Relaxed surfaces of MnGa2O4 (P4122)

Miller indices refer to the conventional cell with roughly a = 6.0 Å, c = 8.5 Å. A slab's termination, or an adsorbate's site, needn't be the most stable one. Unless it was free, the lattice is the bulk crystal's, which may come from another functional.

A (001) slab (32 Ga, 16 Mn and 64 O atoms), relaxed in r2SCAN+U:
112
Lattice="8.4454 0 0 0 8.4454 0 0 0 30.9973" pbc="T T F"
Ga 4.248 6.38 6.909
O 1.37 0.772 8.09
O 5.11 1.187 8.133
O 5.394 5.177 8.078
O 0.895 5.394 8.147
Mn 5.23 3.215 8.241
Mn 1.087 7.367 8.202
O 3.252 3.09 8.27
O 7.114 3.416 8.345
O 7.485 7.295 8.252
O 3.064 7.407 8.308
Ga 3.207 1.123 8.361
Ga 7.407 5.354 8.384
Ga 6.278 0.044 9.141
Ga 2.028 4.25 9.166
Mn 0.972 1.019 10.185
O 7.329 1.176 10.181
O 3.108 5.365 10.219
O 3.18 0.923 10.262
Ga 7.338 3.141 10.258
O 0.925 3.186 10.301
Mn 5.204 5.239 10.288
O 7.383 5.192 10.288
Ga 3.133 7.343 10.291
O 5.175 7.415 10.31
O 5.342 3.128 10.386
O 1.154 7.343 10.371
Ga 4.219 2.026 11.372
Ga 0.015 6.27 11.375
O 7.52 3.178 12.241
Ga 1.081 3.137 12.336
O 3.045 3.121 12.31
O 3.309 7.396 12.257
Ga 5.317 7.373 12.347
O 7.282 7.36 12.316
Mn 7.45 1.014 12.358
O 1.111 1.162 12.407
Mn 3.223 5.225 12.383
O 5.333 5.395 12.444
O 5.275 0.928 12.479
O 1.05 5.147 12.479
Ga 2.201 0.008 13.391
Ga 6.432 4.224 13.399
O 1.034 3.285 14.342
O 5.265 7.514 14.349
O 5.328 3.062 14.361
O 1.111 7.282 14.36
Ga 5.309 1.076 14.457
O 7.285 1.111 14.531
Mn 3.204 3.212 14.471
Ga 1.083 5.294 14.458
O 3.06 5.326 14.541
Mn 7.437 7.444 14.472
O 3.291 1.039 14.554
O 7.515 5.264 14.556
Ga 8.444 2.207 15.5
Ga 4.224 6.429 15.498
O 5.153 1.042 16.441
O 0.932 5.261 16.443
O 1.162 1.103 16.456
Ga 3.14 1.071 16.54
Mn 5.231 3.222 16.525
O 5.383 5.334 16.466
Ga 7.359 5.299 16.54
Mn 1.019 7.434 16.526
O 3.112 3.06 16.637
O 7.403 3.291 16.649
O 7.341 7.285 16.636
O 3.188 7.508 16.656
Ga 6.236 0.001 17.598
Ga 2.022 4.23 17.606
O 3.173 0.924 18.518
O 7.393 5.151 18.519
Mn 1 1.002 18.614
O 7.335 1.173 18.553
Ga 7.351 3.15 18.65
Mn 5.218 5.237 18.64
O 3.112 5.385 18.59
O 5.386 3.138 18.682
O 0.913 3.173 18.74
O 1.178 7.343 18.687
Ga 3.141 7.359 18.661
O 5.148 7.401 18.757
Ga 4.208 2.048 19.623
Ga 0.004 6.249 19.626
O 3.069 3.12 20.627
O 7.326 7.351 20.611
O 5.285 0.97 20.709
Mn 7.464 1.017 20.71
Ga 1.09 3.12 20.707
O 7.493 3.193 20.687
O 1.043 5.146 20.735
O 3.298 7.409 20.696
Ga 5.33 7.364 20.74
O 1.115 1.143 20.778
Mn 3.25 5.242 20.812
O 5.339 5.399 20.817
Ga 2.194 0.027 21.831
Ga 6.39 4.267 21.857
Ga 5.261 1.132 22.614
Ga 1.016 5.346 22.636
O 5.183 3.073 22.746
O 1.158 3.184 22.689
O 0.971 7.313 22.728
O 5.554 7.638 22.652
O 3.328 1.172 22.85
Mn 3.136 3.144 22.796
Mn 7.438 7.437 22.756
O 7.274 0.954 22.92
O 2.853 4.994 22.908
O 7.558 5.409 22.864
Ga 8.42 2.157 24.088

A (001) slab (32 Ga, 16 Mn and 64 O atoms), relaxed in r2SCAN+U with the first 52 atoms held:
112
Lattice="8.4454 0 0 0 8.4454 0 0 0 30.058" pbc="T T F"
O 7.338 1.162 11.349
O 3.115 5.384 11.349
Mn 1.007 1.007 11.425
Ga 7.364 3.141 11.425
Mn 5.229 5.229 11.425
Ga 3.141 7.364 11.425
O 5.384 3.115 11.501
O 0.932 3.182 11.53
O 1.162 7.338 11.501
O 5.155 7.404 11.53
Ga 4.223 2.02 12.47
Ga 0 6.243 12.47
O 3.061 3.115 13.438
O 7.513 3.182 13.409
O 7.284 7.338 13.438
O 3.291 7.404 13.409
Mn 7.439 1.007 13.515
Ga 1.081 3.141 13.515
Mn 3.216 5.229 13.515
Ga 5.304 7.364 13.515
O 5.264 0.932 13.62
O 1.108 1.162 13.591
O 1.041 5.155 13.62
O 5.33 5.384 13.591
Ga 2.202 0 14.559
Ga 6.425 4.223 14.559
O 5.33 3.061 15.528
O 1.041 3.291 15.499
O 1.108 7.284 15.528
O 5.264 7.513 15.499
Ga 5.304 1.081 15.604
Mn 3.216 3.216 15.604
Ga 1.081 5.304 15.604
Mn 7.439 7.439 15.604
O 3.291 1.041 15.71
O 7.284 1.108 15.681
O 3.061 5.33 15.681
O 7.513 5.264 15.71
Ga 0 2.202 16.649
Ga 4.223 6.425 16.649
O 5.155 1.041 17.588
O 1.162 1.108 17.618
O 0.932 5.264 17.588
O 5.384 5.33 17.618
Ga 3.141 1.081 17.694
Mn 5.229 3.216 17.694
Ga 7.364 5.304 17.694
Mn 1.007 7.439 17.694
O 3.115 3.061 17.77
O 7.404 3.291 17.799
O 7.338 7.284 17.77
O 3.182 7.513 17.799
Mn 3.188 3.164 7.327
O 1.183 3.317 7.271
Mn 7.411 7.387 7.327
O 5.405 7.54 7.271
O 7.269 0.95 7.365
O 3.341 1.259 7.414
O 5.089 2.983 7.392
O 3.046 5.172 7.365
O 7.563 5.482 7.414
O 0.866 7.206 7.392
Ga 5.313 1.027 7.474
Ga 1.09 5.25 7.474
Ga 0.014 2.155 8.203
Ga 4.236 6.378 8.203
O 1.146 1.106 9.289
Ga 3.11 1.067 9.32
O 5.369 5.329 9.289
Ga 7.333 5.289 9.32
O 5.15 1.025 9.387
Mn 5.234 3.203 9.363
O 7.346 3.26 9.39
O 0.928 5.247 9.387
Mn 1.011 7.425 9.363
O 3.124 7.483 9.39
O 3.185 3.066 9.507
O 7.407 7.289 9.507
Ga 2.044 4.201 10.429
Ga 6.267 8.423 10.429
O 3.167 0.914 11.33
O 7.39 5.137 11.33
Ga 6.256 0.011 18.714
Ga 2.033 4.233 18.714
O 3.177 0.933 19.713
O 7.342 1.147 19.708
O 7.4 5.156 19.713
O 3.119 5.37 19.708
Mn 1.005 0.986 19.802
Ga 7.353 3.133 19.789
O 0.937 3.165 19.795
Mn 5.228 5.209 19.802
Ga 3.13 7.355 19.789
O 5.159 7.387 19.795
O 5.38 3.111 19.872
O 1.157 7.334 19.872
Ga 4.238 2.022 20.889
Ga 0.015 6.245 20.889
Ga 1.121 3.201 21.7
Ga 5.343 7.424 21.7
O 7.541 3.086 21.759
O 3.068 3.187 21.81
O 3.318 7.308 21.759
O 7.291 7.41 21.81
O 5.331 0.886 21.946
Mn 7.377 1.019 21.873
O 1.108 5.108 21.946
Mn 3.155 5.242 21.873
O 0.97 1.272 22.002
O 5.193 5.495 22.002
Ga 2.276 0.168 23.104
Ga 6.499 4.391 23.104

A (110) slab (32 Ga, 16 Mn and 64 O atoms), relaxed in r2SCAN+U:
112
Lattice="8.3586 0 0 0 8.4454 0 0 0 31.3525" pbc="T T F"
Ga 5.225 0.002 6.892
O 4.079 1.16 8.177
O 6.369 7.285 8.177
O 0.107 0.958 8.307
Mn 2.106 1.005 8.346
O 6.158 3.289 8.299
O 4.29 5.156 8.299
Mn 8.342 7.44 8.346
O 1.982 7.487 8.307
O 2.312 2.893 8.456
Ga 4.222 3.192 8.47
Ga 6.226 5.253 8.47
O 8.137 5.552 8.456
Ga 7.375 2.174 9.283
Ga 3.073 6.271 9.283
Mn 4.183 0.986 10.338
O 0.102 3.307 10.333
O 1.987 5.138 10.333
Mn 6.266 7.459 10.338
Ga 2.069 3.115 10.394
O 4.099 3.184 10.388
Ga 0.021 5.33 10.394
O 6.349 5.262 10.388
O 2.04 1.133 10.475
O 6.338 1.125 10.461
O 0.05 7.312 10.475
O 4.11 7.32 10.461
Ga 5.224 4.223 11.462
Ga 1.045 0 11.553
O 2.151 3.111 12.389
O 8.298 5.335 12.389
O 4.289 0.929 12.514
Ga 6.271 1.079 12.478
O 6.211 3.045 12.498
Mn 0 3.224 12.541
Mn 2.089 5.221 12.541
O 4.237 5.4 12.498
Ga 4.177 7.366 12.478
O 6.16 7.516 12.514
O 8.248 1.048 12.626
O 2.2 7.397 12.626
Ga 3.132 2.024 13.552
Ga 7.317 6.421 13.552
O 6.376 1.032 14.499
O 4.073 7.413 14.499
O 1.982 0.93 14.591
Ga 8.356 1.086 14.641
Mn 6.274 3.208 14.6
Mn 4.174 5.238 14.6
Ga 2.093 7.36 14.641
O 0.108 7.515 14.591
O 0.08 3.06 14.667
O 4.1 3.114 14.723
O 6.348 5.332 14.723
O 2.01 5.385 14.667
Ga 5.224 0 15.59
Ga 1.045 4.223 15.763
O 8.279 1.109 16.63
O 2.169 7.336 16.63
O 4.259 1.162 16.686
Ga 4.176 3.137 16.711
Ga 6.272 5.308 16.711
O 6.189 7.283 16.686
Mn 2.095 1.015 16.753
O 6.161 3.292 16.761
O 4.287 5.153 16.761
Mn 8.353 7.43 16.753
O 2.196 3.19 16.854
O 8.252 5.255 16.854
Ga 7.311 2.199 17.8
Ga 3.137 6.247 17.801
O 4.069 3.174 18.726
O 6.38 5.271 18.727
Mn 4.18 0.999 18.811
O 0.109 3.293 18.839
O 1.98 5.152 18.839
Mn 6.269 7.446 18.812
O 2.032 1.178 18.855
Ga 2.092 3.144 18.875
Ga 8.356 5.302 18.875
O 0.058 7.268 18.855
O 6.33 1.112 18.963
O 4.118 7.333 18.963
Ga 5.224 4.223 19.799
Ga 1.045 0 19.89
O 2.159 3.098 20.891
O 6.219 3.089 20.878
O 8.29 5.348 20.891
O 4.229 5.356 20.878
O 4.282 0.915 21.02
O 8.278 1.039 20.965
Ga 6.248 1.108 20.959
Mn 0.003 3.237 21.014
Mn 2.086 5.208 21.014
Ga 4.2 7.337 20.959
O 2.17 7.406 20.965
O 6.167 7.53 21.02
Ga 3.196 2.048 22.069
Ga 7.253 6.397 22.069
Ga 0.043 1.031 22.883
O 6.491 1.329 22.897
O 3.957 7.116 22.897
Ga 2.047 7.415 22.882
Mn 6.286 3.217 23.006
O 4.287 3.264 23.046
Mn 4.163 5.228 23.006
O 6.162 5.181 23.045
O 1.979 0.933 23.054
O 0.111 7.512 23.054
O 8.259 3.062 23.176
O 2.19 5.383 23.176
Ga 1.044 4.224 24.46

A (111) slab (48 Ga, 24 Mn and 96 O atoms), relaxed in r2SCAN+U:
168
Lattice="8.4454 0 0 0 18.7294 0 0 0 26.7872" pbc="T T F"
O 7.538 4.274 7.026
Mn 0.998 4.372 7.494
O 7.369 10.732 7.987
Mn 7.49 6.162 8.052
O 3.21 1.298 8.193
O 1.147 6.18 8.157
Mn 1.161 1.3 8.251
Ga 6.805 3.233 8.321
O 1.264 15.63 8.305
Mn 3.318 15.581 8.304
O 5.037 16.744 8.26
O 7.604 1.587 8.362
O 5.495 6.189 8.531
Ga 4.241 18.467 8.784
Ga 8.212 9.554 8.957
O 1.353 3.198 9.126
O 5.116 3.327 9.099
Ga 7.073 12.192 9.08
O 5.365 12.787 9.085
O 7.574 17.507 9.134
O 7.292 7.987 9.162
O 0.446 12.727 9.213
Ga 3.256 2.898 9.285
O 3.33 7.941 9.266
O 2.819 17.445 9.295
Ga 5.252 7.829 9.382
Ga 0.948 17.182 9.356
Ga 6.314 16.151 9.526
Ga 2.219 6.471 9.613
Ga 0.824 14.453 9.689
O 7.374 4.608 9.779
O 3 14.296 9.946
O 7.35 14.703 9.929
O 5.444 0.436 9.998
Ga 7.394 0.461 9.971
O 3.277 4.91 9.974
O 1.289 9.709 9.957
O 0.948 0.363 10.09
Ga 5.215 5.091 10.054
O 5.144 9.574 10.089
Ga 3.235 9.592 10.223
Ga 4.234 12.987 10.471
Ga 0.148 3.531 10.682
O 7.287 11.426 10.89
Mn 1.07 11.74 10.92
O 3.159 2.177 11.014
Mn 7.455 6.851 10.983
O 3.221 11.401 10.992
Mn 3.091 16.142 11.046
O 0.978 16.205 10.973
O 7.455 2.091 11.099
O 1.099 6.769 11.111
O 5.272 6.835 11.067
O 5.217 16.244 11.098
Mn 5.303 2.252 11.154
Ga 2.034 0.776 11.575
Ga 6.187 10.127 11.555
O 5.382 4.232 11.83
Mn 7.402 13.532 11.752
Mn 0.974 8.8 11.916
Mn 5.234 18.188 11.929
O 7.4 18.297 11.906
O 3.178 8.874 12.025
O 1.053 13.562 11.967
O 1.087 4.13 12.141
Mn 3.265 4.124 12.077
O 7.306 8.717 12.086
O 5.225 13.503 12.083
O 3.124 18.131 12.123
Ga 8.385 16.761 12.403
Ga 4.21 7.355 12.547
Ga 5.292 15.337 12.841
Ga 7.388 1.241 12.943
O 1.167 10.692 12.869
Ga 3.11 10.665 12.942
O 7.239 15.395 12.916
O 5.38 1.326 13.002
O 0.936 1.373 12.971
Ga 1.089 5.958 12.975
O 3.036 6.011 13.03
O 7.514 6.022 12.965
O 5.11 10.718 12.976
O 3.283 15.391 13.032
Ga 6.381 4.556 13.411
Ga 2.158 13.901 13.376
O 7.505 3.066 13.755
O 0.887 7.739 13.812
Ga 7.333 7.792 13.845
O 3.292 12.435 13.822
O 7.259 12.446 13.757
Ga 5.312 12.499 13.813
O 1.158 17.131 13.785
O 5.159 17.084 13.817
Ga 3.165 17.216 13.844
Ga 1.069 3.12 13.946
O 3.016 3.062 13.872
O 5.389 7.765 13.918
Ga 8.433 11.102 14.24
Ga 4.162 1.696 14.385
O 5.309 14.327 14.646
O 7.347 0.327 14.664
O 1.003 4.954 14.704
O 3.083 9.74 14.701
Mn 7.488 14.333 14.71
O 5.276 4.895 14.821
O 7.401 9.583 14.762
O 3.178 0.16 14.881
Mn 1.011 0.269 14.859
Mn 5.197 9.657 14.871
Mn 3.18 4.925 15.035
O 1.159 14.225 14.957
Ga 1.965 8.33 15.232
Ga 6.257 17.681 15.213
Mn 1.08 16.206 15.633
O 0.994 2.213 15.689
Mn 7.313 2.315 15.742
O 1.05 11.622 15.72
O 5.321 11.688 15.677
O 3.232 16.366 15.688
O 5.201 2.252 15.814
O 7.444 7.056 15.795
Mn 3.232 11.606 15.804
O 7.382 16.28 15.774
Mn 5.293 6.717 15.868
O 3.065 7.031 15.898
Ga 4.371 14.926 16.106
Ga 0.011 5.47 16.316
Ga 7.458 8.865 16.564
O 0.921 8.883 16.699
Ga 0.992 13.366 16.733
O 5.17 18.094 16.697
O 7.222 4.161 16.842
O 5.512 8.748 16.83
O 7.5 13.547 16.814
O 1.221 18.021 16.789
Ga 3.171 17.996 16.816
O 3.128 3.754 16.858
O 3.152 13.849 17.008
Ga 5.047 4.004 17.098
Ga 6.442 11.986 17.174
Ga 2.092 2.306 17.261
Ga 5.171 1.275 17.431
Ga 1.029 10.628 17.405
O 7.042 1.012 17.493
O 7.552 10.516 17.521
Ga 7.479 15.559 17.502
O 4.669 5.73 17.574
O 3.069 10.47 17.625
O 3.351 0.95 17.653
O 1.142 5.67 17.702
Ga 2.85 6.265 17.708
O 0.894 15.13 17.688
O 5.576 15.259 17.661
Ga 3.989 8.903 17.83
Ga 0.018 18.719 18.003
O 1.272 12.268 18.256
O 3.382 16.87 18.425
O 0.815 1.713 18.527
O 5.487 2.827 18.482
Mn 7.541 2.876 18.484
Ga 2.582 15.224 18.466
Mn 5.384 17.157 18.536
O 5.37 12.277 18.63
O 7.433 17.159 18.594
Mn 3.267 12.295 18.735
O 3.146 7.725 18.8
Mn 5.221 14.085 19.293
O 3.315 14.183 19.761

A (112) slab (32 Ga, 16 Mn and 64 O atoms), relaxed in r2SCAN+U:
112
Lattice="8.4454 0 0 0 11.8824 0 0 0 26.2022" pbc="T T F"
O 5.408 8.063 7.193
O 0.542 8.213 7.192
Mn 3.363 11.168 7.162
O 5.225 11.504 7.24
O 1.31 11.174 7.398
Ga 7.154 8.203 7.462
Ga 1.078 9.596 8.413
Mn 1.173 6.752 8.534
O 3.074 9.497 8.522
O 3.056 3.809 8.603
O 7.457 6.616 8.576
Ga 4.261 8.052 8.609
Ga 6.33 11.206 8.585
O 2.936 0.84 8.693
Mn 1.051 3.72 8.718
O 7.487 3.658 8.742
O 3.172 6.563 8.691
O 7.449 9.681 8.65
Ga 0.973 0.5 8.787
O 7.552 0.758 8.761
Ga 3.909 2.293 9.049
Ga 6.607 5.165 9.139
O 0.953 2.09 10.04
O 5.403 2.197 10.043
Ga 7.375 2.162 10.023
Ga 3.156 5.206 9.999
O 1.133 8.239 10.052
O 1.054 11.01 10.091
Mn 3.199 10.998 10.051
O 1.143 5.207 10.162
O 5.159 5.192 10.223
Mn 7.529 8.183 10.249
O 5.298 10.973 10.207
O 5.307 8.091 10.296
O 3.128 3.63 11.379
O 3.3 6.528 11.527
O 7.27 6.488 11.549
Mn 5.248 0.675 11.592
O 7.413 0.841 11.603
Ga 2.017 2.136 11.632
O 7.405 3.49 11.568
Ga 5.288 6.626 11.65
Ga 2.196 8.076 11.563
Ga 5.299 9.595 11.578
Ga 8.429 11.127 11.597
O 3.121 0.638 11.733
Mn 5.232 3.621 11.733
Ga 0.027 5.058 11.674
O 3.288 9.614 11.729
O 7.275 9.673 11.742
O 5.277 8.092 12.964
O 1.17 11.037 13.042
Ga 7.37 2.112 13.11
O 0.918 2.225 13.144
Mn 3.194 5.065 13.065
O 5.318 5.261 13.116
O 1.096 7.908 13.086
Mn 7.416 8.103 13.137
O 5.141 10.943 13.058
Ga 3.148 11.057 13.093
O 5.393 2.131 13.16
O 1.054 5.077 13.238
O 7.344 0.648 14.47
O 3.052 3.495 14.461
O 7.511 3.555 14.473
Ga 4.25 8.11 14.528
Mn 1.009 9.547 14.469
O 3.19 0.445 14.599
Mn 1.026 0.611 14.61
Ga 4.206 2.041 14.605
Ga 1.076 3.573 14.624
Ga 6.418 5.092 14.639
Ga 1.066 6.542 14.552
O 3.182 9.679 14.634
Ga 6.24 11.032 14.571
O 7.523 6.64 14.675
O 3.048 6.68 14.653
O 7.351 9.538 14.823
O 1.085 5.077 15.907
O 1.076 2.195 15.995
Mn 3.306 4.985 15.953
O 0.937 7.977 15.979
O 5.366 7.961 16.041
O 5.277 2.158 16.112
Mn 7.422 2.171 16.151
O 5.356 4.929 16.15
Ga 7.379 7.962 16.203
O 1.181 10.972 16.159
Ga 3.153 11.007 16.179
O 5.176 11.079 16.162
Ga 2.384 8.003 17.063
Ga 8.132 10.875 17.153
O 3.329 0.528 17.441
Ga 5.196 0.786 17.415
O 7.158 0.446 17.509
O 7.395 6.606 17.512
Mn 5.274 9.449 17.484
O 3.264 9.511 17.46
Ga 2.107 1.962 17.618
O 3.226 3.488 17.552
Ga 0.038 5.116 17.593
O 3.234 6.552 17.626
O 7.279 9.359 17.599
O 7.297 3.671 17.681
Mn 5.396 6.416 17.668
Ga 5.301 3.572 17.789
Ga 2.931 4.966 18.741
O 5.532 1.994 18.805
O 1.003 1.664 18.963
Mn 7.585 2 19.041
O 4.764 4.955 19.01
O 1.186 5.106 19.009

A (110) slab with CO added as an adsorbate (1 C, 16 Ga, 8 Mn and 33 O atoms, net moment 2 μB), relaxed in r2SCAN with the first 29 atoms held:
58
Lattice="8.3379 0 0 0 8.4366 0 0 0 22.9146" pbc="T T F"
Ga 5.213 0.001 5.638
O 4.068 1.148 6.94
O 6.355 7.288 6.94
O 0.114 0.951 7.088
Mn 2.106 1.006 7.099
O 6.145 3.289 7.064
O 4.278 5.147 7.065
Mn 8.317 7.43 7.099
O 1.971 7.486 7.088
O 2.302 2.885 7.203
Ga 4.21 3.179 7.225
Ga 6.212 5.258 7.225
O 8.121 5.551 7.203
Ga 7.355 2.175 8.05
Ga 3.068 6.262 8.05
Mn 4.181 0.957 9.089
O 4.082 3.159 9.145
O 0.105 3.308 9.105
O 1.979 5.129 9.105
O 6.34 5.277 9.145
Mn 6.242 7.479 9.089
O 2.065 1.145 9.205
O 6.303 1.127 9.222
Ga 2.068 3.114 9.155
Ga 0.017 5.322 9.155
O 0.02 7.291 9.205
O 4.119 7.309 9.222
Ga 1.042 0 10.218
Ga 5.211 4.218 10.197
Ga 6.241 1.106 11.249
O 2.137 3.114 11.172
O 6.253 3.07 11.185
O 8.308 5.346 11.185
O 2.164 7.357 11.237
O 4.278 0.91 11.275
O 8.257 1.061 11.26
Mn 0.014 3.258 11.319
Mn 2.086 5.188 11.309
O 4.222 5.349 11.303
Ga 4.201 7.335 11.268
O 6.165 7.529 11.296
Ga 3.202 2.053 12.332
Ga 7.251 6.397 12.346
Ga 0.041 1.039 13.177
O 6.478 1.321 13.197
O 3.943 7.173 13.179
Ga 2.069 7.438 13.151
O 1.971 0.956 13.31
O 4.317 3.215 13.278
Mn 6.256 3.205 13.293
O 6.146 5.169 13.282
O 2.255 5.319 13.339
O 0.138 7.499 13.337
Mn 4.172 5.246 13.356
O 8.233 3.073 13.465
Ga 1.036 4.193 14.72
C 4.247 5.327 15.191
O 4.339 5.423 16.324

A (110) slab (16 Ga, 8 Mn and 32 O atoms), relaxed in r2SCAN with the first 29 atoms held:
56
Lattice="8.3379 0 0 0 8.4366 0 0 0 22.9146" pbc="T T F"
Ga 5.213 0.001 5.638
O 4.068 1.148 6.94
O 6.355 7.288 6.94
O 0.114 0.951 7.088
Mn 2.106 1.006 7.099
O 6.145 3.289 7.064
O 4.278 5.147 7.065
Mn 8.317 7.43 7.099
O 1.971 7.486 7.088
O 2.302 2.885 7.203
Ga 4.21 3.179 7.225
Ga 6.212 5.258 7.225
O 8.121 5.551 7.203
Ga 7.355 2.175 8.05
Ga 3.068 6.262 8.05
Mn 4.181 0.957 9.089
O 4.082 3.159 9.145
O 0.105 3.308 9.105
O 1.979 5.129 9.105
O 6.34 5.277 9.145
Mn 6.242 7.479 9.089
O 2.065 1.145 9.205
O 6.303 1.127 9.222
Ga 2.068 3.114 9.155
Ga 0.017 5.322 9.155
O 0.02 7.291 9.205
O 4.119 7.309 9.222
Ga 1.042 0 10.218
Ga 5.211 4.218 10.197
O 2.135 3.091 11.192
O 6.235 3.073 11.21
O 8.288 5.346 11.193
O 4.189 5.363 11.211
O 4.275 0.911 11.309
Ga 6.237 1.104 11.261
O 8.252 1.058 11.27
Mn 0.011 3.26 11.325
Mn 2.073 5.176 11.327
Ga 4.185 7.332 11.26
O 2.171 7.379 11.27
O 6.148 7.526 11.309
Ga 3.186 2.044 12.364
Ga 7.237 6.394 12.364
Ga 0.043 1.04 13.189
O 6.472 1.333 13.213
O 3.953 7.104 13.212
Ga 2.044 7.398 13.19
O 1.977 0.929 13.349
Mn 6.276 3.213 13.316
O 4.283 3.267 13.327
Mn 4.15 5.224 13.317
O 6.141 5.17 13.327
O 0.109 7.508 13.35
O 8.238 3.071 13.474
O 2.186 5.366 13.474
Ga 1.039 4.227 14.776

A (110) slab (16 Ga, 8 Mn and 32 O atoms), relaxed in HSE06+D4 with the first 29 atoms held:
56
Lattice="8.3379 0 0 0 8.4366 0 0 0 22.9146" pbc="T T F"
Ga 5.213 0.001 5.638
O 4.068 1.148 6.94
O 6.355 7.288 6.94
O 0.114 0.951 7.088
Mn 2.106 1.006 7.099
O 6.145 3.289 7.064
O 4.278 5.147 7.065
Mn 8.317 7.43 7.099
O 1.971 7.486 7.088
O 2.302 2.885 7.203
Ga 4.21 3.179 7.225
Ga 6.212 5.258 7.225
O 8.121 5.551 7.203
Ga 7.355 2.175 8.05
Ga 3.068 6.262 8.05
Mn 4.181 0.957 9.089
O 4.082 3.159 9.145
O 0.105 3.308 9.105
O 1.979 5.129 9.105
O 6.34 5.277 9.145
Mn 6.242 7.479 9.089
O 2.065 1.145 9.205
O 6.303 1.127 9.222
Ga 2.068 3.114 9.155
Ga 0.017 5.322 9.155
O 0.02 7.291 9.205
O 4.119 7.309 9.222
Ga 1.042 0 10.218
Ga 5.211 4.218 10.197
Ga 6.231 1.101 11.24
O 8.245 1.051 11.249
O 2.133 3.095 11.176
O 6.23 3.068 11.191
O 8.29 5.341 11.176
O 4.193 5.368 11.191
Ga 4.191 7.335 11.241
O 2.178 7.385 11.249
O 4.274 0.912 11.295
Mn 0.007 3.247 11.297
Mn 2.078 5.189 11.297
O 6.148 7.525 11.295
Ga 3.184 2.048 12.333
Ga 7.239 6.388 12.333
Ga 0.031 1.032 13.155
O 6.46 1.327 13.183
O 3.962 7.11 13.183
Ga 2.053 7.404 13.155
O 1.971 0.931 13.311
Mn 6.263 3.199 13.282
O 4.279 3.276 13.296
Mn 4.159 5.237 13.282
O 6.143 5.16 13.296
O 0.114 7.505 13.311
O 8.21 3.041 13.451
O 2.212 5.395 13.451
Ga 1.042 4.218 14.779

A (110) slab with CO added as an adsorbate (1 C, 16 Ga, 8 Mn and 33 O atoms, net moment 2 μB), relaxed in HSE06+D4 with the first 29 atoms held:
58
Lattice="8.3379 0 0 0 8.4366 0 0 0 22.9146" pbc="T T F"
Ga 5.213 0.001 5.638
O 4.068 1.148 6.94
O 6.355 7.288 6.94
O 0.114 0.951 7.088
Mn 2.106 1.006 7.099
O 6.145 3.289 7.064
O 4.278 5.147 7.065
Mn 8.317 7.43 7.099
O 1.971 7.486 7.088
O 2.302 2.885 7.203
Ga 4.21 3.179 7.225
Ga 6.212 5.258 7.225
O 8.121 5.551 7.203
Ga 7.355 2.175 8.05
Ga 3.068 6.262 8.05
Mn 4.181 0.957 9.089
O 4.082 3.159 9.145
O 0.105 3.308 9.105
O 1.979 5.129 9.105
O 6.34 5.277 9.145
Mn 6.242 7.479 9.089
O 2.065 1.145 9.205
O 6.303 1.127 9.222
Ga 2.068 3.114 9.155
Ga 0.017 5.322 9.155
O 0.02 7.291 9.205
O 4.119 7.309 9.222
Ga 1.042 0 10.218
Ga 5.211 4.218 10.197
Ga 6.237 1.104 11.226
O 8.248 1.054 11.241
O 2.135 3.099 11.163
O 6.248 3.068 11.172
O 8.294 5.338 11.167
O 2.173 7.377 11.224
Ga 4.197 7.352 11.243
O 4.282 0.917 11.262
Mn 0.015 3.245 11.291
Mn 2.086 5.189 11.297
O 4.229 5.354 11.299
O 6.162 7.529 11.278
Ga 3.197 2.048 12.312
Ga 7.249 6.394 12.311
Ga 0.035 1.016 13.142
O 3.975 7.185 13.142
Ga 2.078 7.416 13.13
O 6.471 1.317 13.171
O 1.967 0.941 13.29
O 4.309 3.224 13.254
Mn 6.245 3.187 13.263
O 6.147 5.161 13.26
Mn 4.194 5.266 13.277
O 0.128 7.495 13.3
O 2.274 5.401 13.392
O 8.211 3.051 13.453
Ga 1.013 4.151 14.741
C 4.307 5.388 15.189
O 4.407 5.536 16.299
